Relaxed point defects in VHfO3 (R-3)

Each is one defect in a periodic cell, named by the atoms that it adds and removes. Nearby atoms may have rearranged, and its site needn't be the most stable one. Unless it was free, the lattice is the bulk crystal's, which may come from another functional.

One O vacancy (Hf16O47V16), relaxed in r2SCAN+U:
79
Lattice="5.3534 -9.2724 0 -16.0602 9.2724 0 5.3534 -3.0908 -9.5479" pbc="T T T"
V 2.67 -4.642 -9.337
V -5.351 -0.009 -9.326
V -0.007 -0.001 -9.328
V -8.03 4.634 -9.33
O 6.203 -7.54 -8.316
O 3.757 -6.238 -8.319
O 0.748 -4.764 -8.321
O -1.848 -2.909 -8.298
O 3.494 -2.902 -8.327
O -4.277 -1.62 -8.289
O 1.057 -1.598 -8.32
O -1.936 -0.153 -8.302
O -7.28 -0.133 -8.325
O -4.497 1.726 -8.32
O -6.951 3.033 -8.322
O -9.951 4.502 -8.323
Hf 2.686 -7.729 -7.478
Hf -0.011 -3.093 -7.475
Hf -8.024 1.545 -7.481
Hf -10.74 6.16 -7.507
Hf 5.369 -6.18 -6.834
Hf -2.699 -1.556 -6.813
Hf 2.668 -1.543 -6.842
Hf -5.348 3.088 -6.841
O 7.273 -9.136 -6.002
O 4.285 -7.669 -5.998
O 1.834 -6.367 -6.003
O -0.754 -4.513 -5.998
O 4.594 -4.494 -6.02
O 1.594 -3.034 -6.003
O -6.219 -1.736 -6.005
O -0.876 -1.742 -5.985
O -3.422 0.129 -5.99
O -6.421 1.592 -6.005
O -8.865 2.91 -5.997
V -2.707 -4.572 -5.03
V 2.686 -4.627 -4.996
V -5.35 -0.017 -4.995
V -0.001 -0.003 -4.992
V 2.679 -7.724 -4.553
V -5.244 -3.063 -4.643
V 0.004 -3.097 -4.551
V -8.024 1.55 -4.555
O 3.535 -5.996 -3.553
O 1.083 -4.692 -3.551
O -1.602 -0.057 -3.55
O -9.951 1.414 -3.55
O -4.605 1.417 -3.55
O -7.184 3.3 -3.563
O -9.63 4.59 -3.557
O -12.599 6.052 -3.556
O -1.894 -3.233 -3.521
O -4.518 -1.353 -3.534
O 0.854 -1.363 -3.549
O -6.953 -0.054 -3.549
Hf -0.004 -6.176 -2.714
Hf -2.679 -1.551 -2.72
Hf -10.698 3.092 -2.71
Hf -13.371 7.716 -2.716
Hf 2.686 -4.638 -2.076
Hf -5.355 0.005 -2.063
Hf 0.005 -0.005 -2.07
Hf -8.028 4.634 -2.071
O 4.601 -7.6 -1.228
O 1.597 -6.12 -1.231
O -0.851 -4.827 -1.223
O -3.433 -2.961 -1.235
O 1.93 -2.964 -1.233
O -6.428 -1.486 -1.223
O -1.078 -1.49 -1.229
O -8.878 -0.189 -1.226
O -3.523 -0.187 -1.233
O -6.117 1.682 -1.228
O -9.102 3.138 -1.227
O -11.55 4.441 -1.224
V 0.001 -3.095 -0.222
V -8.037 1.536 -0.2
V -2.688 1.55 -0.225
V -10.705 6.18 -0.22
